Relaxed point defects in Y3ScO6 (R-3)

Each is one defect in a periodic cell, named by the atoms that it adds and removes. Nearby atoms may have rearranged, and its site needn't be the most stable one. Unless it was free, the lattice is the bulk crystal's, which may come from another functional.

One Sc vacancy (O48Sc7Y24, charge +3, atomic moments summing to 3.4 μB), loosely relaxed in r2SCAN:
79
Lattice="0 0 -10.9561 -9.4436 5.4522 -3.652 9.4436 5.4522 -3.652" pbc="T T T"
O 0.628 9.386 -16.925
Sc 4.683 8.199 -16.406
Y -1.483 9.047 -16.144
O 5.383 6.506 -15.266
O 2.879 8.43 -15.347
Sc -0.008 5.465 -14.608
O -1.237 9.234 -13.884
O -5.452 4.438 -13.827
O 3.948 4.452 -13.808
O 7.762 5.676 -13.422
O 0.605 3.935 -13.309
O -1.636 5.68 -13.3
O 1.006 6.747 -13.265
Y -3.869 6.013 -13.21
Y 2.426 8.494 -13.192
Y 5.529 5.995 -13.137
Y -1.445 3.634 -12.362
Y -7.1 5.129 -12.347
Y 2.292 5.102 -12.306
O -5.73 6.896 -12.261
Y -0.892 7.58 -12.331
O -3.091 7.969 -12.263
O 3.695 6.877 -12.179
O 5.821 4.202 -11.755
O 2.845 2.937 -11.705
O -3.591 4.206 -11.746
O 0.799 9.057 -11.678
O -1.134 3.982 -10.214
O -0.686 7.164 -10.182
O -7.462 5.231 -10.125
O 1.831 5.203 -10.129
Y 6.069 4.496 -9.676
O 1.017 1.265 -9.614
Y -3.298 4.582 -9.566
O -4.106 6.675 -9.644
O 3.128 8.384 -9.561
Y 2.383 3.046 -9.547
O 8.18 6.016 -9.453
O 5.426 6.636 -9.531
Y 0.904 8.682 -9.441
Sc -0.002 5.442 -9.094
Y -0.902 2.207 -8.921
O 4.101 4.23 -8.658
Y -6.157 6.355 -8.664
Y -2.395 7.834 -8.731
O -3.079 2.49 -8.561
O -5.315 4.239 -8.576
Y 3.275 6.319 -8.647
O -0.984 9.59 -8.574
O -1.87 5.683 -8.094
O 0.63 3.644 -8.039
O 1.118 6.908 -8.024
Sc -4.726 2.731 -7.263
Sc 4.717 2.743 -7.294
O -0.885 1.609 -6.555
O -2.902 7.964 -6.577
O -5.86 6.688 -6.512
O 3.598 6.692 -6.49
O 3.12 2.995 -5.973
O 5.769 4.095 -6.018
Y 0.923 3.316 -5.885
O -3.721 4.036 -5.925
Y -2.333 5.825 -5.93
Y 1.454 7.306 -5.879
Y 7.055 5.816 -5.49
Y -2.488 2.546 -4.953
O -1.008 4.157 -4.998
Y -5.604 4.934 -5.025
Y 3.832 4.913 -5.013
O -7.817 5.219 -4.977
O 1.613 5.226 -4.974
O -0.634 6.983 -4.979
O 1.155 1.603 -4.441
O -3.992 6.485 -4.418
Sc -9.362 5.428 -3.639
O -2.832 2.339 -2.846
Y 1.447 1.856 -2.233
Sc 4.68 2.71 -1.842
O -0.587 1.556 -1.211

One Sc vacancy (O48Sc7Y24, atomic moments summing to 2.6 μB), relaxed in r2SCAN:
79
Lattice="0 0 -10.9561 -9.4436 5.4522 -3.652 9.4436 5.4522 -3.652" pbc="T T T"
O 0.65 9.346 -16.832
Y -1.428 9.095 -16.058
O 2.88 8.383 -15.377
O -1.115 9.409 -13.853
O -5.447 4.443 -13.848
O 3.974 4.438 -13.846
O 0.603 3.936 -13.276
O -1.626 5.697 -13.29
O 1.001 6.747 -13.292
O 7.758 5.697 -13.185
Y -3.849 6.003 -13.217
Y 5.555 6 -13.216
Y 2.382 8.525 -13.215
Y -1.468 3.626 -12.361
Y -7.126 5.101 -12.393
Y 2.311 5.111 -12.364
O -5.732 6.904 -12.297
O 3.696 6.886 -12.275
Y -0.864 7.657 -12.348
O -3.098 7.954 -12.272
O 2.869 2.95 -11.714
O -3.616 4.229 -11.724
O 5.829 4.222 -11.733
O 0.739 9.192 -11.714
O -1.125 3.98 -10.198
O -7.589 5.231 -10.2
O 1.853 5.242 -10.193
O -0.75 7.192 -10.165
O 5.349 6.657 -9.65
Y 2.427 3.1 -9.569
Y -3.284 4.569 -9.563
Y 6.198 4.577 -9.571
O -4.12 6.655 -9.636
O 3.129 8.392 -9.625
O 1.028 1.326 -9.503
Y 0.91 8.763 -9.514
Sc -0.001 5.458 -9.133
O -1.033 9.583 -8.758
Y -0.899 2.161 -8.748
Y -6.199 6.332 -8.689
Y 3.282 6.34 -8.707
Y -2.436 7.807 -8.694
O -3.125 2.506 -8.65
O -5.349 4.248 -8.62
O 4.117 4.253 -8.633
O 0.744 3.729 -8.091
O -1.856 5.666 -8.072
O 7.589 5.679 -8.068
O 1.125 6.934 -8.066
Sc -4.722 2.726 -7.308
Sc 4.721 2.728 -7.308
O -0.738 1.717 -6.552
O -5.822 6.697 -6.538
O 3.609 6.674 -6.542
O -2.869 7.957 -6.546
O 3.096 2.951 -5.996
O -3.697 4.019 -6.002
O 5.731 4.005 -5.971
Y 0.865 3.248 -5.909
Y -2.318 5.79 -5.902
Y 7.124 5.819 -5.875
Y 1.466 7.272 -5.908
Sc 0.001 0.001 -5.48
Y -2.388 2.384 -5.053
Y -5.566 4.909 -5.055
Y 3.848 4.9 -5.05
O -7.745 5.199 -5.078
O -1.003 4.16 -4.973
O 1.625 5.212 -4.975
O -0.603 6.967 -4.988
O 1.112 1.491 -4.408
O -3.975 6.473 -4.419
O 5.441 6.469 -4.418
Sc -0.001 5.451 -3.651
O -2.901 2.53 -2.899
Y 1.413 1.789 -2.188
Sc -4.725 2.73 -1.834
Sc 4.717 2.726 -1.832
O -0.667 1.564 -1.427

One Sc vacancy (O48Sc7Y24, charge +2, atomic moments summing to 0.9 μB), loosely relaxed in r2SCAN:
79
Lattice="0 0 -10.9561 -9.4436 5.4522 -3.652 9.4436 5.4522 -3.652" pbc="T T T"
O 0.57 10.063 -16.897
Y -1.538 9.174 -16.022
O 2.831 8.382 -15.401
O -5.385 4.432 -13.845
O 3.92 4.423 -13.82
O -1.116 9.413 -13.836
O 0.527 3.84 -13.253
O -1.617 5.693 -13.272
Y -3.815 6.055 -13.253
O 0.983 6.711 -13.268
Y 5.497 5.997 -13.197
Y 2.368 8.494 -13.173
O 7.598 5.692 -13.137
Y -1.514 3.7 -12.373
Y -6.882 5.082 -12.258
Y 2.279 5.084 -12.341
O -5.736 6.933 -12.319
Y -0.858 7.678 -12.305
O 3.649 6.875 -12.221
O -3.09 7.965 -12.247
O 2.831 2.902 -11.688
O 5.774 4.166 -11.69
O -3.651 4.259 -11.725
O 0.747 9.204 -11.704
O -1.113 3.927 -10.235
O -7.577 5.222 -10.184
O 1.842 5.241 -10.165
O -0.737 7.309 -10.084
O 0.771 0.57 -9.621
Y -3.283 4.552 -9.551
Y 6.185 4.585 -9.572
O -4.108 6.654 -9.633
O 5.355 6.672 -9.63
O 3.14 8.386 -9.622
Y 2.469 3.147 -9.546
Y 0.991 8.844 -9.513
Sc 0.001 5.454 -9.131
Y -0.99 2.06 -8.755
Y -6.186 6.323 -8.687
Y 3.287 6.359 -8.71
Y -2.461 7.768 -8.716
O -0.771 10.313 -8.695
O -3.137 2.521 -8.644
O -5.353 4.237 -8.636
O 4.111 4.257 -8.623
O 0.74 3.592 -8.183
O -1.838 5.669 -8.099
O 7.576 5.69 -8.083
O 1.115 6.978 -8.029
Sc -4.721 2.728 -7.306
Sc 4.723 2.728 -7.303
O -0.745 1.702 -6.564
O -5.782 6.739 -6.569
O -2.839 8.003 -6.575
O 3.65 6.652 -6.537
O 3.09 2.942 -6.013
Y 0.858 3.229 -5.96
O -3.649 4.033 -6.044
Y 6.885 5.826 -6.005
O 5.735 3.977 -5.942
Y -2.28 5.822 -5.924
Y 1.513 7.21 -5.891
Sc -0.001 0.001 -5.48
Y -2.367 2.414 -5.091
Y -5.499 4.909 -5.066
O -7.599 5.209 -5.121
O -0.983 4.195 -4.999
Y 3.816 4.856 -5.011
O 1.617 5.217 -4.994
O -0.529 7.067 -5.011
O 1.112 1.493 -4.426
O -3.922 6.485 -4.444
O 5.386 6.477 -4.415
Sc 0 5.453 -3.655
O -2.828 2.529 -2.862
Y 1.527 1.724 -2.237
Sc -4.721 2.727 -1.827
Sc 4.718 2.727 -1.828
O -0.577 0.828 -1.346

O in place of one Sc atom (O49Sc7Y24, atomic moments summing to 0.9 μB), loosely relaxed in r2SCAN:
80
Lattice="0 0 -10.9561 -9.4436 5.4522 -3.652 9.4436 5.4522 -3.652" pbc="T T T"
O 0.647 9.288 -16.786
Sc 4.713 8.177 -16.424
Y -1.345 9.034 -16.066
O 2.94 8.374 -15.35
Sc -0.02 5.433 -14.586
O -5.431 4.422 -13.863
O -1.099 9.422 -13.873
O 3.963 4.457 -13.833
O 7.884 5.802 -13.592
O -1.634 5.681 -13.25
O 0.994 6.732 -13.28
O 0.559 3.868 -13.225
Y -3.869 6.011 -13.217
Y 5.503 6.041 -13.246
Y 2.38 8.525 -13.213
Sc 4.768 2.756 -12.8
Sc 0.016 10.891 -12.783
Y -7.191 5.116 -12.428
Y -1.499 3.679 -12.315
Y 2.295 5.111 -12.342
O -5.717 6.893 -12.306
O 3.697 6.882 -12.28
Y -0.868 7.66 -12.335
O -3.095 7.975 -12.295
O 5.953 4.337 -11.823
O 2.918 2.964 -11.701
O -3.611 4.225 -11.714
O 0.73 9.198 -11.712
O -0.516 0.395 -10.944
Sc 4.727 8.17 -10.938
O -1.12 3.989 -10.174
O -7.596 5.227 -10.203
O 1.848 5.241 -10.184
O -0.737 7.151 -10.192
O -4.124 6.644 -9.667
Y 6.197 4.585 -9.611
O 5.348 6.662 -9.629
O 3.127 8.389 -9.629
Y 2.412 3.095 -9.537
Y -3.286 4.569 -9.542
Y 0.873 8.821 -9.482
O 1.03 1.406 -9.413
Sc 0.008 5.509 -9.119
O -1.104 9.56 -8.836
Y -0.818 2.284 -8.669
Y -6.188 6.327 -8.722
Y 3.264 6.347 -8.696
Y -2.419 7.809 -8.724
O -3.094 2.46 -8.644
O -5.341 4.24 -8.609
O 4.128 4.262 -8.64
O -1.868 5.664 -8.071
O 7.578 5.656 -8.087
O 1.118 6.971 -8.052
O 0.713 3.821 -8.017
Sc 4.712 2.725 -7.334
O -5.785 6.777 -6.572
O -2.834 7.967 -6.552
O -0.739 1.726 -6.525
O 3.617 6.674 -6.534
O 3.076 2.94 -6.01
O -3.69 4.01 -5.997
O 5.669 3.999 -5.983
Y 0.866 3.26 -5.874
Y 7.056 5.699 -5.934
Y -2.323 5.785 -5.909
Y 1.465 7.287 -5.878
Y -5.577 4.909 -5.067
Y 3.818 4.889 -5.052
O -7.715 5.258 -5.137
Y -2.385 2.382 -5.026
O -1.016 4.155 -4.949
O 1.61 5.202 -4.923
O -0.638 6.94 -4.943
O 1.114 1.479 -4.379
O 5.434 6.435 -4.437
O -3.974 6.496 -4.424
O -2.769 2.475 -2.831
Y 1.546 1.796 -2.208
O -0.771 1.424 -0.964

O in place of one Sc atom (O49Sc7Y24, charge +3, atomic moments summing to 1.7 μB), loosely relaxed in r2SCAN:
80
Lattice="0 0 -10.9561 -9.4436 5.4522 -3.652 9.4436 5.4522 -3.652" pbc="T T T"
O 0.614 9.383 -16.95
Sc -4.711 8.171 -16.409
Y -1.448 9.042 -16.084
O 2.862 8.411 -15.389
Sc 0.012 5.433 -14.593
O -5.464 4.417 -13.875
O 4.014 4.431 -13.81
O -0.943 9.366 -13.652
O -1.654 5.625 -13.298
O 7.831 5.681 -13.284
Y 2.428 8.463 -13.277
O 0.614 3.939 -13.236
Y -3.88 5.966 -13.245
Y 5.605 5.982 -13.196
O 0.986 6.748 -13.22
O -0.172 10.167 -12.745
Y -7.098 5.12 -12.462
Y -1.473 3.584 -12.352
Y 2.332 5.114 -12.327
O -5.727 6.895 -12.309
O 3.72 6.892 -12.314
Y -0.959 7.422 -12.272
O -3.105 7.941 -12.324
O 0.552 9.28 -11.894
O 2.894 2.96 -11.704
O -3.628 4.209 -11.731
O 5.939 4.188 -11.689
Sc -0.009 0.008 -10.953
Sc -4.721 8.172 -10.967
Sc 4.717 8.179 -10.976
O -1.122 3.982 -10.199
O -7.363 5.238 -10.226
O 1.853 5.249 -10.17
O -0.704 7.191 -10.159
O 1.01 1.299 -9.661
O 3.037 8.42 -9.723
Y -3.271 4.567 -9.576
O -4.091 6.67 -9.644
O 5.302 6.673 -9.648
Y 2.395 3.082 -9.548
Y 6.105 4.586 -9.534
Y 0.852 8.708 -9.464
Sc -0.002 5.438 -9.114
Y -0.878 2.204 -8.749
O -5.361 4.252 -8.652
Y -6.137 6.375 -8.678
Y 3.259 6.361 -8.698
Y -2.398 7.827 -8.678
O -3.106 2.496 -8.648
O 4.102 4.261 -8.621
O -1.024 9.61 -8.602
O 0.727 3.746 -8.097
O -1.855 5.673 -8.068
O 1.106 6.978 -8.061
O 7.389 5.672 -8.042
O -0.809 1.87 -6.544
O -5.852 6.71 -6.516
O 3.588 6.676 -6.523
O -2.839 7.963 -6.521
O 3.109 2.976 -6.008
O -3.723 4.008 -6
O 5.726 3.993 -5.961
Y 0.866 3.3 -5.935
Y -2.316 5.775 -5.894
Y 7.092 5.782 -5.853
Y 1.452 7.29 -5.895
Sc 4.72 8.165 -5.485
Y -5.596 4.9 -5.083
Y -2.41 2.396 -5.029
Y 3.843 4.907 -5.032
O -7.831 5.219 -4.966
O 1.618 5.228 -4.951
O -1.015 4.176 -4.946
O -0.617 6.991 -4.912
O 1.218 1.66 -4.409
O -3.994 6.441 -4.444
O 5.446 6.452 -4.402
O -2.883 2.482 -2.861
Y 1.458 1.869 -2.184
O -0.623 1.505 -1.317

Sc in place of one O atom (O47Sc9Y24, atomic moments summing to 0.8 μB), relaxed in r2SCAN:
80
Lattice="0 0 -10.9561 -9.4436 5.4522 -3.652 9.4436 5.4522 -3.652" pbc="T T T"
O 0.584 9.453 -16.549
Y -1.627 8.853 -16.09
O 2.975 8.394 -15.393
Sc -9.431 5.452 -14.393
O 3.962 4.435 -13.851
O -1.107 9.376 -13.918
O 1.018 6.718 -13.377
O 0.58 3.896 -13.311
O -1.599 5.706 -13.337
Y -3.787 6.046 -13.285
Y 5.59 5.991 -13.163
Y 2.397 8.504 -13.247
O 7.882 5.686 -12.898
Y -1.457 3.656 -12.358
Y -6.86 5.083 -12.417
Y 2.297 5.096 -12.377
O -5.654 6.927 -12.355
Y -0.84 7.637 -12.384
O 3.704 6.879 -12.297
O -3.059 7.989 -12.319
O -0.65 1.613 -11.836
O 5.767 4.139 -11.754
O -3.62 4.276 -11.771
O 0.808 9.061 -11.755
O 2.804 2.932 -11.68
O -1.152 4.202 -10.264
O -7.607 5.234 -10.247
O 1.832 5.284 -10.208
O -0.752 7.318 -10.171
O -4.155 6.72 -9.658
O 5.277 6.695 -9.696
O 3.053 8.475 -9.675
Y 6.19 4.621 -9.617
Y -3.344 4.666 -9.631
Y 2.379 3.096 -9.52
Y 0.82 8.889 -9.537
O 0.983 1.254 -9.263
Sc 0.006 5.603 -9.153
Y -0.965 2.472 -8.894
O -3.171 2.593 -8.754
O -5.385 4.301 -8.66
O 4.092 4.286 -8.661
Y -6.213 6.397 -8.732
Y 3.24 6.388 -8.727
Y -2.428 7.865 -8.699
O -1.051 9.583 -8.239
O 0.671 3.877 -8.124
O -1.888 5.697 -8.122
O 7.422 5.681 -8.043
O 1.111 7.041 -8.03
Sc -0.033 0.085 -7.558
Sc 4.765 2.79 -7.353
Sc -4.762 2.769 -7.349
O -3.015 7.868 -6.587
O -5.96 6.649 -6.527
O 3.628 6.703 -6.55
O 3.111 3.007 -6.073
Y 0.883 3.311 -5.989
O -3.74 3.999 -6.008
O 5.776 4.051 -5.994
Y -2.352 5.713 -5.983
Y 1.469 7.326 -5.872
Y 7.249 5.776 -5.832
Sc 4.8 8.13 -5.486
Y -5.598 4.909 -5.052
Y 3.879 4.928 -5.067
O -0.645 6.89 -5.074
Y -2.475 2.375 -5.038
O -1.025 4.103 -5.024
O 1.638 5.253 -5.005
Sc -0.023 0.025 -4.788
O -7.773 5.239 -4.613
O 1.152 1.66 -4.452
O -3.983 6.462 -4.473
O 5.497 6.449 -4.365
Sc -0.001 5.407 -3.707
O -5.317 4.388 -2.939
O -2.773 2.468 -2.834
Y 1.337 1.76 -2.213
Sc 4.607 2.697 -1.846
